Relaxed structures from a DFT study of these cases:
- a Ga vacancy with added 3 H near the interface of amorphous Al2O3 on amorphous InGaZnO4
- a Ga vacancy near the interface of amorphous Al2O3 on amorphous InGaZnO4

They can include metastable forms and reference structures, such as a clean host or a free molecule. Learned potentials proposed many of the starting structures, and made any amorphous part.

A periodic cell (Al52Ga19In20O158Zn20, charge -1), relaxed in r2SCAN:
269
Lattice="11 0 0 0 11 0 0 0 25.6374" pbc="T T T"
O 7.594 9.491 0.237
Ga 8.306 3.76 0.326
O 0.298 9.935 0.261
In 2.582 3.959 0.502
Zn 6.939 0.255 0.666
Zn 3.566 0.548 0.69
O 5.739 7.192 0.665
Ga 5.712 5.307 1.089
O 8.996 5.327 1.107
In 3.609 7.526 1.066
O 1.417 7.734 1.128
In 9.435 9.106 1.066
O 5.872 3.23 1.181
In 10.974 6.155 1.169
O 3.856 5.401 1.307
O 3.107 2.21 1.639
O 9.092 2.656 1.603
Zn 10.992 2.898 1.648
O 3.386 9.808 1.586
O 0.43 0.984 1.76
Zn 1.511 9.655 1.841
O 0.957 4.466 2.162
O 5.851 0.286 2.338
O 9.684 7.543 2.524
O 8.857 10.591 2.501
Ga 5.852 2.111 2.576
O 6.431 5.541 2.868
Zn 8.486 5.812 2.975
Ga 10.429 0.299 3.133
O 4.37 7.694 3.067
Ga 2.886 2.015 3.436
Zn 8.905 2.852 3.517
O 0.458 9.72 3.492
In 4.337 9.875 3.478
O 1.105 6.7 3.651
O 7.212 2.075 3.819
O 4.64 2.678 3.882
Ga 10.796 7.965 3.944
Zn 5.044 4.688 3.994
Ga 1.373 4.86 3.951
O 2.945 0.344 4.142
O 9.416 4.528 4.247
Zn 2.93 7.097 4.214
In 7.466 10.913 4.161
O 1.662 2.997 4.338
In 6.096 7.318 4.303
O 6.105 9.379 4.424
O 10.146 1.456 4.527
O 3.248 5.175 4.537
O 8.004 6.877 4.971
Zn 1.657 10.145 5.04
O 3.014 8.8 5.075
Ga 5.744 2.414 5.5
O 6.231 4.209 5.541
O 8.852 10.094 5.542
Zn 0.137 2.948 5.634
O 10.74 8.108 5.734
O 6.586 0.865 5.902
O 0.89 4.911 5.864
In 8.342 4.973 5.957
O 5.101 6.785 6.11
In 2.817 4.065 6.361
O 4.146 2.346 6.543
In 9.868 0.525 6.632
In 8.788 8.233 6.607
Zn 0.375 6.54 6.734
O 0.911 10.704 6.737
In 3.907 8.267 6.9
Zn 2.745 0.913 7.036
O 9.736 2.644 7.028
O 1.515 2.539 7.133
O 4.106 10.377 7.228
O 9.498 6.252 7.329
Zn 5.713 5.38 7.388
O 1.818 7.666 7.603
O 7.047 8.772 7.642
In 6.414 10.819 7.627
O 7.495 4.462 7.806
Ga 0.864 9.263 7.937
O 4.015 4.531 8.024
O 8.464 0.382 8.228
O 6.104 1.945 8.543
In 8.113 2.551 8.51
Ga 4.412 2.695 8.489
O 10.162 8.902 8.548
In 0.288 3.013 8.775
O 3.309 1.171 9.037
Zn 8.689 5.502 8.99
O 4.241 8.308 8.996
Ga 3.898 10.216 9.141
O 10.977 0.992 9.241
O 5.944 6.091 9.315
O 2.002 9.718 9.406
In 6.372 8.148 9.496
Zn 2.315 7.578 9.597
O 5.687 10.501 9.604
O 9.514 3.791 9.666
Zn 1.638 0.537 10.03
O 1.718 3.787 10.061
Ga 4.618 5.237 10.243
O 8.388 6.982 10.186
Ga 10.044 7.839 10.16
In 9.413 10.992 10.182
O 4.559 3.372 10.302
O 0.533 6.8 10.306
Zn 6.065 1.295 10.476
O 8.039 1.584 10.564
O 3.203 6.37 10.795
Ga 3.014 2.893 11.197
O 9.878 9.283 11.289
O 6.619 9.013 11.415
O 2.255 1.307 11.648
In 1.298 5.249 11.57
In 9.087 2.938 11.711
Zn 7.269 6.128 11.745
O 3.787 9.22 11.888
O 5.304 5.596 12.008
O 5.198 1.255 12.136
Ga 4.404 7.317 12.106
O 10.356 0.626 12.196
O 6.314 7.817 12.227
O 10.988 3.324 12.354
Zn 5.364 10.269 12.436
O 8.203 4.663 12.462
O 2.795 4.039 12.605
Ga 0.883 1.493 12.824
Ga 10.661 9.86 12.932
O 0.757 8.309 13.261
Ga 2.537 9.062 13.279
Zn 4.382 4.59 13.514
O 0.462 5.531 13.485
O 3.326 7.292 13.547
O 8.016 2.141 13.617
Ga 6.079 1.71 13.705
O 1.39 10.699 13.722
O 5.964 3.583 13.967
O 6.32 10.759 14.028
Al 10.985 3.94 14.133
Al 7.705 4.063 14.07
Al 0.636 6.968 14.436
O 9.577 10.084 14.427
O 0.58 2.224 14.454
O 9.353 3.837 14.914
In 9.292 1.128 14.963
O 7.364 5.574 15.055
O 3.056 9.248 15.106
O 4.056 5.568 15.316
O 10.103 7.232 15.28
Al 3.654 7.473 15.37
O 5.533 7.534 15.523
Al 1.802 10.414 15.523
O 5.359 1.543 15.555
O 1.896 6.727 15.618
Al 6.163 10.99 15.743
O 2.98 3.326 15.823
Al 9.767 8.953 15.772
O 0.633 4.231 15.942
Al 5.734 5.778 15.906
Al 2.398 5.023 16.037
Al 8.604 6.491 15.983
Al 1.328 2.474 16.125
O 7.841 0.317 16.323
O 2.111 0.919 16.302
O 8.205 8.253 16.323
O 0.366 9.621 16.334
Al 4.549 2.803 16.477
O 10.445 1.909 16.645
Al 9.737 3.622 16.732
O 5.481 9.78 16.814
O 5.657 4.173 16.861
Al 6.502 8.247 16.875
O 8.957 5.223 17.204
O 8.014 2.889 17.269
O 3.775 7.663 17.337
O 6.723 6.364 17.447
Al 7.234 4.442 17.643
Al 7.841 1.23 17.841
O 2.404 5.214 17.82
Al 4.121 9.297 17.837
O 2.663 10.164 17.79
O 4.18 1.968 17.989
O 1.489 2.591 18.062
Al 0.89 9.594 18.076
Al 2.557 1.021 18.164
Al 2.613 6.864 18.375
O 10.301 3.579 18.538
O 1.278 7.957 18.579
O 6.415 0.586 18.666
Al 10.822 1.824 18.657
Al 1.124 4.306 18.717
O 6.728 8.541 18.686
O 10.165 9.143 18.7
O 0.79 0.232 18.837
O 9.241 0.907 18.861
O 0.118 5.771 19.046
Al 7.198 6.857 19.165
Al 9.43 5.079 19.287
O 7.49 4.726 19.383
O 8.92 6.859 19.424
Al 10.649 7.489 19.362
Al 5.035 1.536 19.505
O 4.525 9.345 19.639
Al 9.441 10.373 19.71
Al 6.34 9.998 19.772
O 3.249 0.887 19.948
O 3.412 6.734 19.958
O 5.926 6.4 20.333
O 1.916 4.222 20.372
O 0.431 1.955 20.461
O 5.946 2.813 20.48
O 7.938 10.204 20.527
Al 0.956 0.232 20.726
Al 4.816 7.772 20.726
Al 6.16 4.64 20.786
O 5.515 0.36 20.896
O 2.014 9.758 20.878
O 9.756 4.703 21.005
Al 3.713 10.454 20.965
Al 2.945 5.48 21.093
O 0.062 7.511 21.093
O 10.397 10.461 21.143
Al 1.314 2.992 21.508
O 6.181 8.763 21.472
O 4.384 4.603 21.669
Al 6.577 1.656 21.821
Al 0.045 5.788 21.845
Al 1.637 8.188 21.804
O 3.602 8.258 22.01
Al 7.568 9.611 22.142
O 1.815 6.295 22.176
O 8.244 2.344 22.267
O 7.175 4.871 22.318
Al 8.842 4.186 22.422
O 2.716 2.466 22.528
O 1.002 0.515 22.552
O 0.473 3.992 22.66
O 3.85 10.915 22.785
Al 4.157 3.388 22.934
Al 10.601 10.277 22.901
O 6.972 0.104 23.012
O 9.046 9.092 23.007
O 5.611 2.401 23.145
O 9.796 5.936 23.148
Al 2.476 0.867 23.327
O 0.766 8.901 23.307
O 5.025 6.456 23.634
Al 4.157 7.932 23.631
Al 6.579 5.777 23.726
Al 5.342 10.836 23.747
Al 9.29 7.479 23.776
Al 8.702 1.726 23.882
O 9.998 0.544 24.219
O 9.316 3.539 24.213
O 7.589 7.177 24.202
Al 0.102 3.96 24.342
O 5.374 9.134 24.267
O 4.077 3.497 24.703
O 2.843 8.074 24.764
O 2.156 0.553 24.989
Al 5.72 2.652 25.032
Al 1.059 8.42 25.027
O 6.712 4.619 25.107
O 5.198 0.819 25.233
O 7.503 1.954 25.189
O 1.01 5.171 25.218
O 10.279 7.688 25.243
Al 6.578 8.235 25.212
O 0.589 2.597 25.354
Al 0.453 0.766 25.527

A periodic cell (Al52Ga19In20O158Zn20, charge -1), relaxed in r2SCAN:
269
Lattice="11 0 0 0 11 0 0 0 25.6374" pbc="T T T"
O 7.587 9.493 0.242
Ga 8.312 3.751 0.311
O 0.294 9.94 0.255
In 2.582 3.967 0.493
Zn 6.923 0.256 0.655
Zn 3.548 0.556 0.679
O 5.751 7.203 0.707
Ga 5.712 5.313 1.084
O 8.998 5.319 1.101
In 3.61 7.529 1.062
O 1.415 7.734 1.133
In 9.429 9.105 1.061
O 5.854 3.234 1.186
In 10.971 6.154 1.156
O 3.856 5.403 1.317
O 3.097 2.217 1.641
O 9.087 2.655 1.612
Zn 10.99 2.906 1.638
O 3.377 9.822 1.59
O 0.427 0.987 1.754
Zn 1.501 9.655 1.835
O 0.95 4.475 2.175
O 5.858 0.285 2.351
O 9.682 7.539 2.527
O 8.851 10.583 2.513
Ga 5.841 2.113 2.576
O 6.426 5.541 2.873
Zn 8.483 5.805 2.96
Ga 10.424 0.302 3.121
O 4.349 7.705 3.076
Ga 2.877 2.014 3.434
Zn 8.895 2.851 3.518
O 0.456 9.723 3.498
In 4.327 9.88 3.477
O 1.11 6.706 3.691
O 7.192 2.084 3.838
O 4.631 2.67 3.894
Ga 10.791 7.968 3.947
Zn 5.026 4.685 3.974
Ga 1.37 4.862 3.965
O 2.948 0.351 4.158
O 9.403 4.53 4.249
In 7.452 10.916 4.166
Zn 2.933 7.102 4.252
In 6.086 7.324 4.285
O 1.662 2.995 4.352
O 10.141 1.453 4.527
O 6.084 9.391 4.454
O 3.241 5.167 4.557
O 7.983 6.881 4.982
Zn 1.654 10.154 5.04
O 3.016 8.815 5.11
Ga 5.756 2.409 5.501
O 6.203 4.221 5.538
O 8.832 10.08 5.54
Zn 0.153 2.933 5.649
O 10.716 8.105 5.741
O 0.89 4.895 5.89
O 6.645 0.895 5.961
In 8.33 4.977 5.952
O 5.076 6.788 6.086
In 2.831 4.035 6.373
In 9.855 0.518 6.6
O 4.183 2.326 6.586
In 8.762 8.224 6.604
Zn 0.348 6.532 6.726
O 0.911 10.717 6.74
In 3.923 8.269 6.921
O 9.763 2.625 7.047
Zn 2.777 0.901 7.079
O 1.543 2.521 7.162
Zn 5.686 5.346 7.323
O 9.466 6.251 7.346
O 4.167 10.367 7.292
O 1.794 7.675 7.595
O 7.048 8.757 7.682
In 6.417 10.788 7.657
O 7.485 4.398 7.78
Ga 0.859 9.283 7.939
O 4.014 4.491 8.062
O 8.482 0.382 8.231
In 8.098 2.524 8.515
Ga 4.435 2.671 8.556
O 10.157 8.948 8.566
O 6.094 1.86 8.658
In 0.265 3.032 8.764
Zn 8.597 5.499 8.994
O 4.232 8.273 9.029
O 3.362 1.131 9.089
O 5.943 6.063 9.193
Ga 3.925 10.169 9.206
O 0.036 1.025 9.299
O 2.001 9.725 9.407
In 6.388 8.088 9.543
Zn 2.253 7.556 9.552
O 9.477 3.797 9.667
O 5.756 10.344 9.707
Zn 1.698 0.544 10.077
O 1.643 3.885 10.059
In 9.457 0.012 10.153
Ga 4.635 5.273 10.19
O 8.335 7.03 10.151
Ga 9.991 7.879 10.159
O 0.483 6.859 10.341
O 4.535 3.402 10.381
Zn 6.119 1.134 10.545
O 8.051 1.566 10.583
O 3.168 6.365 10.728
Ga 2.908 3.038 11.193
O 9.802 9.316 11.302
In 1.214 5.331 11.615
O 2.28 1.401 11.68
In 9.1 2.941 11.695
O 6.059 8.482 11.738
O 5.357 5.852 11.908
O 3.618 9.314 11.888
Zn 7.364 6.223 11.965
Ga 4.294 7.442 11.955
O 10.315 0.668 12.204
O 5.336 1.03 12.264
O 10.995 3.331 12.36
O 8.255 4.663 12.468
O 2.758 4.184 12.611
O 7.126 7.978 12.64
Zn 5.282 10.137 12.706
Ga 0.873 1.48 12.83
Ga 10.558 9.893 12.955
Ga 2.375 9.01 13.247
O 0.593 8.299 13.328
Zn 4.328 4.906 13.448
O 3.238 7.235 13.43
O 0.293 5.557 13.508
Ga 5.988 2.022 13.615
O 7.882 2.163 13.623
O 1.33 10.687 13.695
O 5.917 3.824 13.823
Al 10.956 3.927 14.139
Al 7.713 4.141 14.077
O 6.26 10.207 14.382
O 0.56 2.209 14.457
Al 0.465 6.958 14.517
O 9.531 10.176 14.466
O 9.325 3.727 14.912
In 9.269 1.238 14.972
O 2.991 9.195 15.028
O 7.362 5.612 15.06
O 5.407 7.479 15.198
O 5.293 1.66 15.346
Al 3.538 7.425 15.298
O 4.007 5.566 15.354
O 10.027 7.25 15.487
Al 6.415 8.815 15.49
Al 1.783 10.391 15.503
O 1.829 6.696 15.567
O 2.929 3.324 15.793
Al 9.715 9.006 15.789
Al 6.092 0.215 15.862
O 0.592 4.218 15.934
Al 5.714 5.834 15.94
Al 2.339 5.01 16.033
Al 1.308 2.445 16.135
O 8.027 8.391 16.074
Al 8.423 6.574 16.171
O 7.788 0.459 16.304
O 2.123 0.891 16.273
O 0.356 9.628 16.322
Al 4.501 2.868 16.439
O 10.462 1.902 16.662
O 5.448 9.831 16.706
Al 9.755 3.633 16.753
O 5.654 4.179 16.834
O 8.99 5.207 17.212
O 8.031 2.908 17.256
O 3.794 7.609 17.252
O 6.819 6.319 17.387
Al 7.238 4.45 17.66
O 2.376 5.208 17.804
Al 4.247 9.211 17.822
O 2.742 10.095 17.754
Al 7.88 1.276 17.876
O 4.218 1.921 17.894
O 1.52 2.571 18.046
Al 2.588 0.96 18.125
Al 0.931 9.569 18.055
Al 2.643 6.855 18.351
O 10.328 3.558 18.549
O 1.283 7.924 18.545
O 6.422 0.653 18.645
Al 10.858 1.802 18.648
Al 1.124 4.29 18.735
O 10.168 9.137 18.669
O 0.851 0.21 18.807
O 6.821 8.737 18.778
O 9.278 0.874 18.851
Al 7.188 7.091 19.014
O 0.119 5.746 19.099
Al 9.398 5.064 19.279
O 8.904 6.853 19.322
Al 10.645 7.471 19.332
O 7.534 4.584 19.397
Al 5.029 1.569 19.481
O 4.549 9.341 19.651
Al 9.412 10.331 19.714
Al 6.375 10.079 19.783
O 3.29 0.89 19.896
O 3.448 6.732 19.923
O 5.993 6.439 20.225
O 0.461 1.935 20.444
O 1.96 4.199 20.36
O 5.892 2.839 20.485
O 7.938 10.333 20.619
Al 0.963 0.21 20.708
Al 6.216 4.684 20.73
Al 4.875 7.786 20.721
O 5.523 0.384 20.889
O 2.041 9.759 20.866
Al 3.736 10.46 20.936
O 9.739 4.72 21.006
Al 2.959 5.495 21.069
O 0.042 7.536 21.071
O 10.422 10.422 21.116
Al 1.332 2.984 21.497
O 6.178 8.766 21.585
O 4.404 4.663 21.68
Al 6.561 1.684 21.81
Al 0.029 5.802 21.808
Al 1.64 8.184 21.784
O 3.606 8.217 21.999
O 1.797 6.295 22.129
Al 7.564 9.638 22.186
O 8.229 2.357 22.254
O 7.176 4.897 22.31
Al 8.832 4.185 22.414
O 1.007 0.51 22.535
O 2.739 2.464 22.511
O 0.476 3.978 22.641
O 3.859 10.91 22.77
Al 4.168 3.419 22.916
Al 10.607 10.271 22.883
O 9.055 9.103 23.02
O 6.976 0.137 23.06
O 5.614 2.424 23.148
O 9.819 5.944 23.151
Al 2.483 0.867 23.308
O 0.773 8.897 23.297
Al 4.16 7.944 23.628
Al 6.586 5.783 23.727
O 5.037 6.476 23.703
Al 9.296 7.482 23.774
Al 5.336 10.84 23.757
Al 8.668 1.704 23.862
O 9.993 0.548 24.2
O 9.307 3.538 24.201
O 7.6 7.178 24.22
Al 0.095 3.964 24.32
O 5.354 9.15 24.309
O 4.071 3.515 24.693
O 2.84 8.076 24.765
O 2.149 0.562 24.972
Al 5.712 2.667 25.028
Al 1.06 8.422 25.02
O 6.711 4.619 25.11
O 5.185 0.835 25.238
O 7.499 1.963 25.196
O 1.009 5.167 25.213
O 10.282 7.691 25.247
Al 6.569 8.23 25.218
O 0.577 2.604 25.35
Al 0.444 0.772 25.508

A periodic cell (Al52Ga19In20O158Zn20, charge -1), relaxed in r2SCAN:
269
Lattice="11 0 0 0 11 0 0 0 25.6374" pbc="T T T"
O 7.571 9.472 0.248
Ga 8.247 3.733 0.348
O 0.261 9.893 0.266
In 2.553 3.913 0.518
Zn 6.845 0.228 0.601
Zn 3.579 0.487 0.676
O 5.699 7.185 0.666
Ga 5.678 5.297 1.085
O 8.963 5.305 1.098
In 10.943 6.102 1.127
In 3.567 7.499 1.091
O 1.374 7.679 1.12
In 9.397 9.062 1.106
O 5.865 3.212 1.197
O 3.822 5.373 1.325
O 3.087 2.161 1.634
O 9.022 2.619 1.625
O 3.336 9.743 1.577
Zn 10.925 2.84 1.672
O 0.406 0.928 1.769
Zn 1.47 9.6 1.844
O 5.627 0.279 2.163
O 0.905 4.415 2.173
O 9.69 7.479 2.541
Ga 5.785 2.045 2.562
O 8.855 10.467 2.642
O 6.405 5.536 2.875
Zn 8.464 5.758 2.946
O 4.373 7.691 3.088
Ga 10.434 0.249 3.157
Ga 2.874 1.944 3.424
In 4.383 9.866 3.432
Zn 8.816 2.772 3.534
O 0.467 9.665 3.527
O 1.146 6.65 3.698
O 7.121 1.924 3.851
O 4.613 2.625 3.908
Zn 5.024 4.649 3.998
Ga 1.324 4.795 3.965
Ga 10.815 7.893 3.958
O 2.968 0.283 4.159
O 9.331 4.477 4.212
Zn 2.976 7.041 4.286
In 6.135 7.338 4.265
O 1.651 2.905 4.36
O 6.187 9.417 4.372
In 7.645 10.891 4.426
O 10.047 1.437 4.477
O 3.212 5.092 4.548
O 8.001 6.874 5.037
Zn 1.684 10.07 5.041
O 3.065 8.757 5.146
Ga 5.774 2.312 5.497
O 6.22 4.132 5.526
Zn 0.091 2.691 5.654
O 10.751 8.016 5.75
O 0.801 4.758 5.86
O 8.941 10.091 5.86
In 8.371 4.954 5.952
O 5.1 6.734 6.018
O 6.71 0.872 6.115
In 2.748 3.865 6.277
O 4.177 2.228 6.581
Zn 0.404 6.434 6.713
In 8.802 8.149 6.696
O 1.049 10.598 6.81
In 3.975 8.184 6.943
Zn 2.819 0.767 7.074
In 9.989 0.293 7.181
O 1.51 2.373 7.163
O 9.77 2.419 7.171
Zn 5.719 5.253 7.207
O 9.522 6.183 7.367
O 4.24 10.28 7.353
O 1.877 7.502 7.628
O 7.537 4.347 7.762
O 7.036 8.671 7.772
In 6.436 10.715 7.809
O 3.937 4.447 7.915
Ga 0.996 9.1 7.924
Ga 4.398 2.581 8.521
O 10.243 8.924 8.468
O 8.4 0.296 8.571
In 8.03 2.479 8.579
O 6.046 1.78 8.708
In 0.267 2.96 8.792
Zn 8.65 5.442 9.004
O 4.214 8.191 9.048
O 3.343 1.046 9.102
O 5.849 5.921 9.082
Ga 3.94 10.088 9.266
O 10.915 0.913 9.353
O 2.026 9.645 9.452
In 6.311 7.895 9.584
O 9.476 3.742 9.677
Ga 4.272 5.246 9.684
Zn 2.334 7.549 9.738
O 5.706 10.298 9.889
Zn 1.655 0.502 9.992
O 1.683 3.735 10.058
O 8.452 7.034 10.095
Ga 10.055 7.959 10.084
O 4.493 3.463 10.224
O 0.508 6.933 10.419
In 9.318 0.196 10.548
Zn 5.98 1.122 10.671
O 3.089 6.114 10.714
O 7.866 1.713 10.757
Ga 3.049 3.001 11.271
O 9.777 9.35 11.333
O 2.171 1.387 11.633
In 1.205 5.245 11.567
O 6.136 7.432 11.598
In 9.069 3.098 11.744
Zn 7.864 6.639 12.015
O 3.636 9.533 11.981
O 4.85 1.705 12.17
O 10.97 3.551 12.325
O 8.162 4.807 12.43
O 10.056 0.982 12.484
O 2.795 4.166 12.652
Ga 5.082 8.432 12.661
Zn 3.688 0.312 12.79
Ga 0.823 1.372 12.901
Ga 9.922 9.087 13.176
Ga 2.439 8.937 13.29
O 6.312 9.687 13.266
O 8.787 7.643 13.409
O 0.698 8.351 13.397
Zn 4.149 5.196 13.488
O 3.75 7.366 13.468
Ga 5.812 2.264 13.637
O 0.435 5.662 13.57
O 7.688 2.34 13.664
O 1.845 10.904 13.715
O 5.802 4.112 13.796
Al 7.665 4.244 14.029
O 5.617 10.78 13.955
Al 0.015 4.028 14.123
O 0.735 2.374 14.389
Al 0.59 7.029 14.612
O 9.674 10.169 14.646
In 9.24 1.268 14.796
O 9.348 3.779 14.843
O 7.441 5.745 15.009
Al 8.535 7.136 15.097
O 3.11 9.229 15.062
O 5.264 1.705 15.365
O 4.091 5.7 15.447
Al 3.746 7.546 15.419
O 5.612 7.635 15.466
Al 1.995 10.528 15.506
O 1.992 6.811 15.582
O 10.231 7.456 15.615
Al 6.043 0.116 15.67
O 3 3.452 15.816
O 0.637 4.32 15.95
Al 5.82 5.868 15.904
O 7.715 0.479 16.136
Al 1.359 2.554 16.095
Al 2.406 5.111 16.071
O 8.136 8.517 16.177
Al 9.875 9.154 16.231
O 2.263 1.046 16.273
O 0.588 9.783 16.303
Al 4.567 2.954 16.437
O 10.491 1.963 16.565
Al 9.737 3.685 16.716
O 5.789 4.214 16.721
O 5.487 9.877 16.775
Al 6.536 8.318 16.874
O 8.029 2.912 17.274
O 8.96 5.2 17.285
O 3.822 7.75 17.357
O 6.62 6.455 17.463
Al 7.314 4.527 17.602
Al 7.84 1.256 17.745
O 2.417 5.282 17.844
O 2.803 10.291 17.763
O 4.301 2.086 17.936
Al 4.216 9.363 17.879
O 1.546 2.636 18.034
Al 1.082 9.703 17.997
Al 2.673 1.153 18.121
O 10.095 9.208 18.307
Al 2.644 6.934 18.38
O 10.374 3.595 18.527
O 1.308 8.059 18.514
O 6.45 0.616 18.634
Al 10.853 1.842 18.581
O 9.267 0.878 18.717
Al 1.118 4.342 18.712
O 6.723 8.619 18.672
O 0.826 0.249 18.802
O 0.148 5.854 18.997
Al 9.428 5.16 19.127
Al 7.185 6.888 19.136
Al 10.643 7.561 19.174
O 7.451 4.837 19.362
O 8.928 6.973 19.352
Al 5.126 1.63 19.471
Al 9.453 10.358 19.576
O 4.544 9.404 19.67
Al 6.364 10.053 19.777
O 3.341 1.007 19.876
O 3.399 6.779 19.967
O 0.415 1.941 20.399
O 1.85 4.23 20.391
O 5.942 6.482 20.381
O 6.001 2.886 20.473
O 7.986 10.207 20.48
Al 0.944 0.242 20.677
Al 6.219 4.708 20.791
Al 4.812 7.819 20.769
O 2.088 9.835 20.837
O 5.565 0.44 20.872
O 9.755 4.829 20.875
O 0.068 7.716 20.913
Al 3.756 10.595 20.91
O 10.422 10.395 21.022
Al 2.895 5.5 21.076
Al 1.19 3.001 21.507
O 6.161 8.857 21.49
Al 10.914 6.04 21.606
O 4.341 4.64 21.666
Al 6.606 1.738 21.828
Al 1.653 8.255 21.751
O 3.561 8.207 22.044
O 1.67 6.305 22.075
Al 7.585 9.664 22.114
O 8.297 2.358 22.266
O 7.265 4.871 22.31
Al 9.024 4.189 22.375
O 0.971 0.51 22.5
O 2.614 2.533 22.56
O 0.088 3.711 22.65
O 3.838 10.981 22.725
Al 10.587 10.278 22.836
Al 4.111 3.42 22.926
O 6.971 0.137 22.993
O 9.815 6.03 23.023
O 9.046 9.115 22.976
O 5.598 2.471 23.118
Al 2.432 0.887 23.309
O 0.754 8.903 23.271
O 5.066 6.46 23.629
Al 6.617 5.75 23.709
Al 4.141 7.901 23.655
Al 5.326 10.832 23.688
Al 9.272 7.503 23.761
Al 8.702 1.748 23.897
O 9.994 0.539 24.194
O 7.593 7.171 24.215
O 9.254 3.563 24.316
O 5.343 9.14 24.262
Al 0.054 3.861 24.366
O 4.041 3.496 24.703
O 2.81 8.023 24.767
O 2.134 0.504 24.964
Al 5.692 2.661 25.012
Al 1.028 8.395 25.007
O 5.146 0.832 25.148
O 6.664 4.607 25.113
O 7.462 1.925 25.177
O 0.988 5.097 25.179
O 10.255 7.667 25.231
Al 6.547 8.219 25.203
O 0.57 2.538 25.399
Al 0.437 0.713 25.529
